Relaxed crystal structures

BaSnF4 (P21/c), relaxed in r2SCAN:
{"group": "P2_1/c", "cell": {"a": 7.638, "b": 7.518, "c": 8.673, "beta": 107.11}, "sites": [["Ba", "4e", 0.134, 0.2659, 0.522], ["Sn", "4e", 0.3242, 0.674, 0.2723], ["F", "4e", 0.0554, 0.652, 0.2754], ["F", "4e", 0.2017, 0.5902, 0.6322], ["F", "4e", 0.2148, 0.5776, 0.0377], ["F", "4e", 0.2963, 0.1214, 0.8106]]}

BaSrF4 (P21/c), relaxed in r2SCAN:
{"group": "P2_1/c", "cell": {"a": 7.424, "b": 7.021, "c": 7.842, "beta": 96.01}, "sites": [["Ba", "4e", 0.1123, 0.2448, 0.4909], ["Sr", "4e", 0.3749, 0.6636, 0.2981], ["F", "4e", 0.0475, 0.5585, 0.2831], ["F", "4e", 0.3364, 0.5318, 0.5909], ["F", "4e", 0.2489, 0.601, -0.0101], ["F", "4e", 0.3414, 0.1858, 0.7617]]}

BaSrF4 (P21/m), relaxed in r2SCAN:
{"group": "P2_1/m", "cell": {"a": 6.486, "b": 3.915, "c": 7.685, "beta": 89.04}, "sites": [["Ba", "2e", 0.2498, 0.25, 0.1206], ["Sr", "2e", 0.747, 0.25, 0.3923], ["F", "2e", 0.8499, 0.25, 0.0853], ["F", "2e", 0.3633, 0.25, 0.4415], ["F", "2e", 0.4696, 0.25, 0.8201], ["F", "2e", 0.9749, 0.25, 0.6576]]}

BaSrF4 (P-6), relaxed in r2SCAN:
{"group": "P-6", "cell": {"a": 6.624, "c": 7.591}, "sites": [["Sr", "2g", 0, 0, 0.2534], ["Ba", "1c", "1/3", "2/3", 0], ["Ba", "1d", "1/3", "2/3", 0.5], ["Ba", "1e", "2/3", "1/3", 0], ["Sr", "1f", "2/3", "1/3", 0.5], ["F", "3j", 0.2413, -0.0041, 0], ["F", "3k", 0.2601, 0.0168, 0.5], ["F", "6l", 0.5979, 0.0081, 0.2562]]}

BaSrF4 (P-6), relaxed in r2SCAN:
{"group": "P-6", "cell": {"a": 6.58, "c": 7.811}, "sites": [["Ba", "2g", 0, 0, 0.2464], ["Sr", "1c", "1/3", "2/3", 0], ["Sr", "1d", "1/3", "2/3", 0.5], ["Sr", "1e", "2/3", "1/3", 0], ["Ba", "1f", "2/3", "1/3", 0.5], ["F", "3j", 0.2726, 0.003, 0], ["F", "3k", 0.2512, -0.0206, 0.5], ["F", "6l", 0.5763, -0.006, 0.2439]]}

BaSrF4 (Pmn21), relaxed in r2SCAN:
{"group": "Pmn2_1", "cell": {"a": 3.929, "b": 6.519, "c": 7.658}, "sites": [["Ba", "2a", 0, -0.0056, 0.113], ["Sr", "2a", 0, 0.5043, 0.3875], ["F", "2a", 0, 0.5882, 0.0688], ["F", "2a", 0, 0.1318, 0.4248], ["F", "2a", 0, 0.231, 0.8269], ["F", "2a", 0, 0.7202, 0.6595]]}

RbUF4 (P-6), relaxed in r2SCAN:
{"group": "P-6", "cell": {"a": 6.695, "c": 7.573}, "sites": [["U", "2g", 0, 0, 0.2512], ["Rb", "1c", "1/3", "2/3", 0], ["Rb", "1d", "1/3", "2/3", 0.5], ["Rb", "1e", "2/3", "1/3", 0], ["U", "1f", "2/3", "1/3", 0.5], ["F", "3j", 0.2188, -0.0142, 0], ["F", "3k", 0.2464, 0.0086, 0.5], ["F", "6l", 0.6486, 0.0484, 0.2804]]}

RbUF4 (Pnma), relaxed in r2SCAN:
{"group": "Pnma", "cell": {"a": 6.515, "b": 3.812, "c": 16.117}, "sites": [["U", "4c", 0.7467, 0.25, 0.441], ["Rb", "4c", 0.2214, 0.75, 0.3006], ["F", "4c", 0.3639, 0.25, 0.4625], ["F", "4c", 1.0059, 0.25, 0.5566], ["F", "4c", 0.6048, 0.75, 0.3685], ["F", "4c", 0.8996, 0.25, 0.3105]]}

SrThF4 (I4/mcm), relaxed in r2SCAN:
{"group": "I4/mcm", "cell": {"a": 5.549, "c": 13.192}, "sites": [["Sr", "4a", 0, 0, 0.25], ["Th", "4d", 0, 0.5, 0], ["F", "16l", 0.1699, 0.6699, 0.1467]]}

CsUF4 (Pnma), relaxed in r2SCAN:
{"group": "Pnma", "cell": {"a": 6.688, "b": 3.849, "c": 16.797}, "sites": [["U", "4c", 0.746, 0.25, 0.4455], ["Cs", "4c", 0.225, 0.75, 0.3033], ["F", "4c", 0.3689, 0.25, 0.4631], ["F", "4c", 0.013, 0.25, 0.5521], ["F", "4c", 0.6126, 0.75, 0.3758], ["F", "4c", 0.8901, 0.25, 0.3203]]}

RbUF4 (P21/m), relaxed in r2SCAN:
{"group": "P2_1/m", "cell": {"a": 6.445, "b": 3.809, "c": 8.222, "beta": 92.87}, "sites": [["U", "2e", 0.7401, 0.25, 0.3841], ["Rb", "2e", 0.259, 0.25, 0.1011], ["F", "2e", 0.3589, 0.25, 0.4363], ["F", "2e", 0.0061, 0.25, 0.6196], ["F", "2e", 0.567, 0.75, 0.2393], ["F", "2e", 0.8438, 0.25, 0.1228]]}

RbUF4 (Pbcm), relaxed in r2SCAN:
{"group": "Pbcm", "cell": {"a": 7.938, "b": 7.181, "c": 7.455}, "sites": [["Rb", "4c", 0.0901, 0.25, 0], ["U", "4d", 0.4103, 0.6228, 0.25], ["F", "4d", 0.1164, 0.5875, 0.25], ["F", "4d", 0.3367, 0.2961, 0.25], ["F", "8e", 0.3685, 0.5808, 0.574]]}

RbYF4 (P21/c), relaxed in r2SCAN:
{"group": "P2_1/c", "cell": {"a": 7.91, "b": 6.771, "c": 7.141, "beta": 92.24}, "sites": [["Rb", "4e", 0.1084, 0.2379, 0.4944], ["Y", "4e", 0.3987, 0.6413, 0.2831], ["F", "4e", 0.124, 0.6031, 0.2719], ["F", "4e", 0.3653, 0.5455, 0.5932], ["F", "4e", 0.3536, 0.6002, 0.9706], ["F", "4e", 0.3651, 0.1878, 0.757]]}
